Relaxed structures: amorphous Sn14Se74S12

A learned potential made each cell by melting and quenching, and DFT then relaxed it at 0 K.

A cell of the glass, with its volume free (12 S, 74 Se and 14 Sn atoms), relaxed in r2SCAN+rVV10:
100
Lattice="14.575 0 0 0 14.575 0 0 0 14.575" pbc="T T T"
Se 14.482 8.342 0.226
Se 2.095 3.983 0.5
Sn 5.753 12.161 0.532
Se 2.225 7.874 0.825
S 8.825 3.726 0.953
Se 4.936 1.896 1.128
Se 14.504 4.486 1.276
Sn 3.072 0.15 1.495
Se 14.49 12.033 1.544
Sn 14.206 1.961 1.664
Se 7.779 13.083 1.824
Se 3.7 12.304 2.062
Se 8.515 1.878 2.208
Se 13.556 9.06 2.211
Se 4.249 5.753 2.518
Se 12.019 1.636 2.988
Se 6.366 2.302 2.962
Se 7.131 8.672 3.043
Se 12.325 7.23 3.143
Se 11.013 12.212 3.102
Se 1.379 0.931 3.233
Se 13.176 13.094 3.207
Se 11.727 3.988 3.317
Se 10.309 8.46 3.404
Se 3.161 3.96 3.602
Se 5.524 10.292 3.656
Sn 6.165 6.492 4.013
Se 1.809 8.93 4.04
Se 8.174 5.052 4.543
Se 10.841 10.389 4.627
Se 0.17 5.76 4.835
Se 2.992 13.292 5.231
S 1.972 4.559 5.368
Sn 3.979 9.139 5.387
S 7.933 12.347 5.488
Se 0.574 7.89 5.747
Se 6.903 14.284 5.658
Sn 11.455 3.81 5.869
Se 9.46 2.231 6.158
Se 5.127 7.032 6.258
Se 14.435 11.733 6.481
Se 1.101 13.694 6.587
Sn 8.595 6.19 6.834
Se 7.825 8.656 6.927
Sn 4.832 13.497 7
S 13.049 2.465 7.134
Se 11.143 6.064 7.064
Se 5.757 3.681 7.289
Se 11.477 13.249 7.264
Se 3.264 10.271 7.554
Sn 9.166 12.165 7.59
Sn 11.092 1.155 7.789
Se 9.794 9.682 7.896
Se 2.46 5.672 8.113
Se 5.317 11.258 8.122
Se 3.674 3.674 8.38
Se 7.43 4.707 8.636
Se 0.045 10.609 8.552
Se 4.276 0.487 8.997
Se 8.049 0.798 9.188
S 13.861 14.424 9.269
S 5.546 7.987 9.578
Se 7.753 13.059 9.555
Se 13.447 8.148 10.035
Se 10.12 1.349 10.171
S 2.667 6.472 10.205
Sn 13.343 12.185 10.16
S 2.784 13.912 10.185
Se 12.341 4.716 10.424
Se 9.188 7.83 10.44
Se 1 0.573 10.495
S 4.677 6.421 10.55
Se 10.921 11.615 10.747
Se 5.946 9.578 11.037
Sn 11.305 9.096 11.163
S 4 10.697 11.155
Se 13.596 6.398 11.586
Se 12.85 3.029 11.947
Se 9.336 6.018 11.959
Se 0.008 11.715 12.337
Se 4.226 3.74 12.356
Se 2.089 4.648 12.745
Se 8.163 11.204 12.726
Se 5.403 13.656 12.998
Se 7.308 0.514 13.09
Se 2.883 8.058 13.22
Se 3.323 10.466 13.204
Se 9.379 2.981 13.559
S 11.698 8.689 13.579
Se 2.138 0.264 13.69
Se 6.159 6.859 13.767
Se 11.73 3.529 13.933
Se 14.402 0.735 13.977
Se 8.502 6.83 13.978
Se 5.535 4.591 14.101
Sn 12.817 12.141 14.131
Sn 8.889 13.305 14.1
Se 11.286 14.209 14.136
Se 7.109 10.027 14.452
S 11.101 10.406 14.48

A cell of the glass, with its volume free (12 S, 74 Se and 14 Sn atoms), relaxed in r2SCAN+rVV10:
100
Lattice="14.5563 0 0 0 14.5563 0 0 0 14.5563" pbc="T T T"
Se 0.894 9.698 0.045
Se 5.23 5.7 0.19
Se 5.347 13.279 0.168
Se 12.663 6.516 0.305
Sn 2.081 7.463 0.339
S 10.256 1.506 0.527
Se 8.496 7.414 0.523
Se 1.927 3.411 0.707
Se 13.474 1.268 0.878
Sn 10.33 9.121 1.113
Se 10.344 3.574 1.433
Se 7.104 0.983 1.695
Se 2.085 13.591 1.667
Se 6.042 3.086 1.805
Se 14.457 3.14 1.881
Se 9.077 11.026 2.241
Se 12.15 7.731 2.321
Se 12.473 12.281 2.337
Sn 3.621 2.393 2.367
Se 1.528 6.142 2.489
Sn 14.274 14.074 2.592
Se 8.28 6.622 2.72
Se 5.026 11.5 3.163
Se 3.382 0.033 3.343
Se 11.464 3.249 3.496
Se 6.422 7.825 3.517
Se 0.056 9.717 3.542
Se 3.501 9.788 3.469
Se 8.876 14.183 3.948
Sn 7.915 9.818 4.191
Se 0.903 7.635 4.304
S 3.506 3.573 4.581
Se 1.732 11.002 4.581
Sn 9.653 1.941 4.814
Se 7.862 3.774 4.835
Sn 11.897 11.889 4.805
Se 11.739 9.292 4.93
Se 14.164 0.345 5.016
Se 6.299 11.555 5.148
S 4.614 2.051 5.445
Se 0.651 4.535 5.6
Se 9.664 12.827 5.712
Se 13.391 6.023 5.938
Se 9.603 8.889 5.866
Se 13.933 12.807 6.139
Se 6.393 2.919 6.432
Se 4.464 6.308 6.364
Se 12.526 2.738 6.562
Se 10.666 1.445 7.122
Sn 2.429 5.169 7.406
S 3.708 10.035 7.382
Se 12.08 4.854 7.576
Se 3.974 13.636 7.623
Se 14.11 10.004 7.752
Se 7.193 8.833 8.007
Sn 4.783 8.028 8.21
Se 3.143 2.949 8.554
Se 8.419 4.53 8.689
Se 0.966 6.813 8.738
Se 10.904 7.818 8.714
Sn 1.833 10.707 8.721
Se 1.951 13.296 8.788
S 5.47 12.734 8.963
Se 10.498 10.114 9.226
Sn 8.526 7.033 9.266
Se 6.324 3.888 9.566
Se 8.006 0.652 9.766
Se 9.561 13.46 9.846
Se 14.44 3.698 9.882
Se 13.445 1.579 9.973
Sn 12.918 10.257 10.034
Se 13.53 12.75 10.348
Se 6.018 14.162 10.531
Se 2.114 3.493 10.6
Se 4.663 7.067 10.564
Sn 2.164 7.456 10.892
Se 11.277 5.143 11.009
Se 10.365 2.942 11.076
S 13.347 8.176 11.233
Se 1.894 10.012 11.168
Se 7.961 7.017 11.738
Se 12.154 1.725 11.94
Se 6.448 3.329 11.873
S 10.203 13.198 11.983
Se 2.934 14.303 12.139
Se 5.007 10.494 12.286
Se 8.521 10.227 12.413
Se 10.107 6.262 12.648
Se 13.679 13.357 12.615
Se 4.587 4.336 12.879
Se 1.265 6.067 12.877
S 8.709 12.436 13.069
Se 1.33 12.767 13.124
S 6.739 9.834 13.535
Sn 13.33 8.638 13.612
Se 4.181 0.689 13.822
S 11.606 10.287 13.943
Se 3.992 11.514 14.151
S 8.357 1.294 14.428
S 4.474 7.739 14.433

A cell of the glass, with its volume free (12 S, 74 Se and 14 Sn atoms), relaxed in r2SCAN+rVV10:
100
Lattice="14.5421 0 0 0 14.5421 0 0 0 14.5421" pbc="T T T"
Sn 10.532 3.598 0.019
S 3.939 7.659 -0.001
Se 3.131 10.928 0.233
Se 8.341 2.342 0.316
Se 3.948 0.599 0.358
S 5.913 14.109 0.546
Se 5.446 3.896 0.586
Se 7.86 7.32 1.135
Se 0.192 8.504 1.199
Se 10.824 10.033 1.37
Se 1.589 4.661 1.499
Se 10.156 6.989 1.472
Se 13.587 2.069 1.643
Sn 9.065 11.935 1.691
Se 6.746 10.774 1.779
Se 10.349 4.764 2.295
Se 0.161 13.615 2.353
Se 6.843 0.074 2.474
Se 3.197 11.625 2.476
Sn 1.561 6.883 2.729
Se 4.712 3.241 2.756
Se 7.292 8.792 2.904
S 3.725 7.928 3.19
Se 0.978 11.513 3.17
Se 1.766 0.51 3.264
Se 11.995 1.586 3.324
Se 12.025 10.308 3.417
Se 12.921 5.865 3.673
Se 6.701 3.615 3.832
S 9.717 12.674 3.956
Se 5.902 13.239 4.161
Se 6.367 5.908 4.562
S 10.285 10.826 4.638
Sn 12.741 3.555 4.84
Se 0.243 6.734 4.918
Se 9.94 6.304 5.214
Se 3.255 8.792 5.237
Se 4.418 0.101 5.319
Se 0.942 1.06 5.423
S 0.581 3.221 5.419
Se 6.332 10.634 5.836
Se 8.31 1.334 5.913
Se 7.864 5.751 6.297
Se 14.386 12.423 6.262
Se 5.215 8.566 6.462
Se 10.808 8.011 6.59
Se 10.957 3.743 6.746
Sn 5.944 1.527 6.817
Se 11.174 13.221 6.899
Se 4.531 3.629 6.973
Se 13.914 10.298 7.199
Se 7.351 11.606 7.706
Se 13.297 13.901 7.714
Se 3.226 12.579 7.839
Sn 9.7 0.51 7.894
Se 12.516 7.056 7.86
Se 1.486 9.443 7.855
S 11.316 2.292 8.392
Se 14.48 3.27 8.765
Se 8.317 7.935 8.897
S 1.553 4.733 8.972
Sn 5.493 12.876 9.008
Se 7.822 4.071 9.242
Se 6.026 0.837 9.262
Se 4.575 6.677 9.326
Sn 5.207 4.235 9.363
Se 2.286 11.01 9.384
Se 11.286 5.837 9.526
Se 9.403 9.909 9.528
Se 0.6 6.596 9.774
Se 8.696 13.94 10.022
Se 10.905 12.962 10.512
S 13.771 12.263 10.698
Sn 6.586 7.45 10.767
Se 13.887 2.94 11.044
Se 11.06 9.127 11.025
Sn 13.238 5.42 11.118
Se 4.107 2.906 11.303
Se 3.123 13.432 11.27
Se 0.238 14.228 11.282
S 5.311 12.711 11.435
Sn 8.124 3.971 11.76
Se 5.579 9.471 11.965
Se 14.417 10.673 12.011
Se 2.59 4.511 12.067
S 10.299 4.893 12.501
Se 3.572 8.402 12.475
Se 8.141 1.575 12.632
Se 9.614 8.435 12.732
Se 6.606 5.749 12.755
Sn 10.715 11.852 12.837
S 8.728 10.432 13.178
Se 12.851 6.583 13.375
Se 0.48 7.564 13.64
Se 0.233 14.16 13.625
Sn 2.634 13.226 13.785
Se 12.827 10.757 13.873
Se 12.48 2.012 14.111
Sn 3.443 5.246 14.365
Se 9.756 13.637 14.455

A cell of the glass, with its volume free (12 S, 74 Se and 14 Sn atoms), relaxed in r2SCAN+rVV10:
100
Lattice="14.6278 0 0 0 14.6278 0 0 0 14.6278" pbc="T T T"
Se 5.591 1.863 0.021
S 11.523 3.116 0.097
Sn 13.751 4.174 0.147
Se 6.23 8.339 0.086
Sn 0.76 12.848 0.098
Se 0.592 10.38 0.227
Se 12.337 8.706 0.338
Se 8.312 4.873 0.573
Se 7.807 1.529 0.69
Sn 8.568 7.405 0.699
Se 7.735 11.136 1.255
Se 2.743 14.118 1.282
Sn 11.63 12.362 1.367
Se 13.514 14.09 1.359
Sn 2.271 8.651 1.806
Se 6.503 13.052 1.826
Se 11.541 1.921 1.937
S 4.088 10.289 2.105
Se 11.769 9.939 2.234
Se 2.974 4.665 2.292
Se 14.484 5.368 2.259
Se 12.162 6.069 2.371
Se 9.781 13.309 2.953
Se 8.976 8.051 3.137
Sn 3.098 12.212 3.166
Se 3.421 6.774 3.275
S 0.372 9.028 3.391
Se 9.938 2.841 3.457
S 6.5 1.907 3.61
Se 6.587 4.171 3.695
Se 6.703 7.392 3.688
Se 2.57 3.386 4.247
Sn 11.741 4.45 4.286
Se 0.766 12.211 4.278
Se 0.541 14.515 4.322
Se 4.743 13.497 4.674
Se 10.995 14.354 4.657
Se 0.389 7.381 4.898
Se 13.779 3.148 5.207
Se 12.631 7.861 5.322
S 10.573 10.848 5.252
Se 3.462 9.679 5.366
Sn 4.769 3.966 5.492
Se 7.336 1.398 5.57
Se 12.093 12.437 5.617
Se 5.687 10.197 5.819
Se 6.7 8.045 5.912
S 1.876 0.568 6.111
Se 11.492 6.068 6.288
Se 3.217 13.544 6.49
S 4.212 5.984 6.783
Se 5.443 1.924 6.911
Se 10.69 9.44 6.92
Se 12.717 2.859 7.309
Se 0.31 9.493 7.298
Se 2.24 5.255 7.502
S 12.182 0.737 7.562
Se 2.641 9.127 7.568
Se 0.484 13.038 7.935
S 7.557 5.036 8.035
Se 8.733 13.221 8.089
Se 8.678 9.449 8.238
S 9.401 4.36 8.392
Se 8.968 2.123 8.533
Se 6.603 13.737 8.923
Se 14.385 11.018 8.978
Se 13.7 14.558 8.987
Se 13.702 6.346 9.117
Se 5.486 11.723 9.392
Se 11.542 7.112 9.615
Se 6.304 4.266 9.785
Se 2.452 5.526 9.844
Se 10.266 12.976 9.847
Sn 9.957 10.425 10.178
Se 1.901 7.69 10.408
Se 7.779 2.528 10.487
Se 5.502 7.358 10.655
S 0.753 2.771 10.758
S 3.903 8.808 10.752
Se 12.066 9.092 10.859
Sn 13.751 4.548 10.962
Se 11.42 3.5 11.316
Se 11.96 1.225 11.591
Se 5.569 11.448 11.729
Se 8.101 9.833 11.878
Se 0.445 13.469 12.225
Sn 14.401 1.281 12.422
Se 3.779 12.778 12.606
Se 7.478 13.762 12.602
Se 7.583 4.845 12.945
Se 14.033 6 13.026
Sn 5.595 6.474 13.114
Se 8.911 0.887 13.345
Se 11.168 12.351 13.448
Sn 8.736 11.665 13.554
Se 3.213 5.726 13.763
Se 10.289 8.575 13.809
Se 2.367 7.932 13.96
Sn 5.117 13.94 14.446
Se 0.744 2.189 14.59

A cell of the glass, with its volume free (12 S, 74 Se and 14 Sn atoms), relaxed in r2SCAN+rVV10:
100
Lattice="14.5325 0 0 0 14.5325 0 0 0 14.5325" pbc="T T T"
Se 13.265 1.777 0.018
Se 7.912 10.205 0.338
Se 1.455 10.559 0.398
Se 2.85 3.952 0.778
Se 3.789 7.954 0.965
Se 12.645 12.174 0.986
S 9.131 0.893 1.145
Sn 6.747 1.399 1.343
Se 6.014 10.876 1.529
Se 9.304 13.323 1.711
Se 3.301 0.147 1.859
Se 11.65 3.732 2.105
S 6.638 3.692 2.236
Se 13.907 4.543 2.263
Se 10.655 5.861 2.295
Se 4.643 6.32 2.37
Sn 2.576 2.471 2.835
S 13.12 13.338 2.848
Se 5.37 14.414 2.921
Se 1.534 6.95 2.99
Se 13.823 7.682 3.172
Se 14.251 10.018 3.461
Se 9.763 10.742 3.553
Se 10.881 8.665 3.715
Se 7.659 7.8 3.776
Se 0.322 3.221 3.951
S 5.516 7.346 4.143
Se 7.688 3.388 4.183
Sn 8.957 5.601 4.219
S 3.499 11.177 4.19
Sn 11.373 12.554 4.414
Se 4.262 3.37 4.555
Se 9.903 0.089 4.824
Se 1.169 13.597 4.808
Sn 1.682 9.754 5.081
Se 2.245 7.261 5.238
Se 7.783 13.581 5.283
Se 13.862 0.427 5.46
Se 4.949 11.007 5.853
S 6.688 0.794 6.014
Se 10.363 5.411 6.324
Sn 10.926 7.9 6.258
Se 2.799 14.314 6.347
Se 2.869 3.435 6.492
Se 12.088 11.47 6.637
Se 6.263 5.706 7.157
Se 9.107 9.383 7.317
Se 1.2 10.585 7.435
Se 13.19 7.909 7.523
Sn 3.281 12.081 7.549
Sn 13.065 13.64 7.481
Se 13.835 4.21 7.729
Se 6.108 7.972 7.748
Se 3.872 8.453 8.138
Se 4.396 3.073 8.211
S 11.335 0.626 8.291
Sn 6.67 0.335 8.414
Se 7.687 12.516 8.49
S 8.706 3.486 8.557
Se 12.838 6.074 8.896
Se 4.237 0.834 9.112
Se 0.65 1.281 9.189
Sn 12.831 2.31 9.177
Se 7.532 5.221 9.157
Se 10.129 10.087 9.322
Se 0.292 13.483 9.341
Se 8.136 1.826 9.899
Se 3.599 12.2 10.131
Se 1.312 7.398 10.428
Se 3.59 7.812 10.443
Se 1.997 4.107 10.574
Se 5.408 10.816 10.671
Se 7.207 12.302 10.812
Se 11.57 3.642 10.923
Se 9.103 8.849 10.989
Se 0.243 9.421 11.027
Se 10.71 7.147 11.388
Se 12.357 13.701 11.545
Se 4.023 4.384 11.781
Se 1.991 0.856 12.196
S 0.503 3.847 12.226
S 8.3 4.182 12.412
Se 10.29 14.442 12.443
S 13.975 5.497 12.706
Sn 11.269 2.203 13.016
Sn 3.659 2.405 13.432
Se 3.29 10.458 13.371
Se 5.888 1.13 13.506
S 6.677 4.597 13.503
Sn 14.52 8.951 13.547
Se 5.415 8.006 13.626
Se 1.579 13.515 13.586
Se 11.078 7.319 13.683
Sn 13.582 13.885 13.823
Se 9.825 3.992 14.116
Se 0.86 6.612 14.092
Se 12.078 9.391 14.204
Se 8.91 12.181 14.152
Se 7.144 6.689 14.286
Se 4.698 11.976 14.488

A cell of the glass, with its volume free (12 S, 74 Se and 14 Sn atoms), relaxed in r2SCAN+rVV10:
100
Lattice="14.4631 0 0 0 14.4631 0 0 0 14.4631" pbc="T T T"
Se 9.886 0.013 0.06
Se 3.942 9.903 0.096
Se 9.717 6.373 0.226
Se 1.563 12.305 0.157
Se 11.796 10.865 0.348
S 7.733 11.168 0.254
Se 11.496 1.686 0.444
Se 1.384 6.402 0.522
Se 0.518 14.291 0.827
Se 6.175 3.395 1.308
S 8.526 9.648 1.311
Se 4.005 4.09 1.806
Sn 5.079 10.627 2.27
S 4.172 6.187 2.548
Sn 0.094 7.536 2.452
Se 0.227 10.088 2.474
Se 3.88 14.204 2.517
Se 12.169 6.671 2.56
Se 5.916 13.046 2.643
Se 6.903 8.847 2.651
Se 11.951 13.333 2.755
Se 6.809 1.975 3.143
S 9.828 12.367 3.149
Se 9.116 2.26 3.24
Se 0.679 2.423 3.257
Se 12.928 2.927 3.723
Se 3.52 9.667 4.055
Se 7.017 5.499 4.349
S 9.695 3.889 4.626
Sn 13.117 5.376 4.577
Se 0.968 6.439 4.581
S 12.961 12.992 4.633
Se 4.702 5.959 4.667
Sn 13.597 10.603 4.748
Sn 3.537 0.39 5.01
Se 1.049 1.073 5.22
Se 9.534 12.334 5.237
Se 11.46 9.338 5.331
Se 8.264 7.138 5.483
Se 5.441 9.598 5.507
Se 8.813 0.128 5.823
Se 4.989 2.166 6.144
Se 1.049 10.09 6.395
S 3.677 12.815 6.362
Se 9.206 3.276 6.722
Se 11.954 5.596 6.85
Se 12.269 1.363 6.933
Se 1.107 3.816 6.889
Sn 12.355 8.061 7.345
Sn 8.149 5.573 7.538
Se 4.278 9.684 7.551
Se 5.375 13.317 7.652
Se 5.565 5.289 7.757
Se 3.462 1.914 7.945
Se 1.508 5.95 7.932
Se 8.067 10.225 7.967
Se 8.666 14 8.076
Se 14.357 9.324 8.29
Se 0.393 13.752 8.263
S 12.07 11.995 8.447
Sn 13.871 2.646 8.474
Sn 11.18 14.248 8.638
Sn 5.232 7.625 8.707
Se 4.47 0.223 9.321
Se 7.712 8.252 9.264
Sn 10.248 10.668 9.306
Se 1.756 12.037 9.316
Se 11.175 8.301 9.614
Se 0.918 1.017 9.801
Se 9.143 3.029 10.03
Se 8.981 5.342 10.002
S 7.061 2.131 10.173
Se 12.981 4.273 10.191
Sn 0.754 5.548 10.32
Se 4.212 4.297 10.678
Se 3.772 7.434 10.796
Se 11.464 0.816 10.943
Se 5.361 10.964 10.894
Se 3.322 9.791 11.032
Se 7.476 0.27 11.239
S 1.928 12.625 11.362
Se 9.239 11.573 11.487
Se 2.127 3.875 11.711
Se 0.015 7.547 11.739
Se 12.996 13.656 11.841
Se 5.744 4.365 12.489
Se 6.959 7.678 12.634
Se 0.405 11.535 12.746
Se 10.048 8.038 13.013
Sn 11.03 12.604 13.076
Sn 6.095 10.034 13.178
Se 11.306 3.349 13.27
Se 12.133 9.071 13.317
S 4.512 14.164 13.359
Se 6.621 0.255 13.47
Se 1.241 1.194 13.493
Se 14.036 6.076 13.537
S 9.429 4.518 13.584
Se 5.48 6.24 13.822
Se 3.466 1.671 13.917
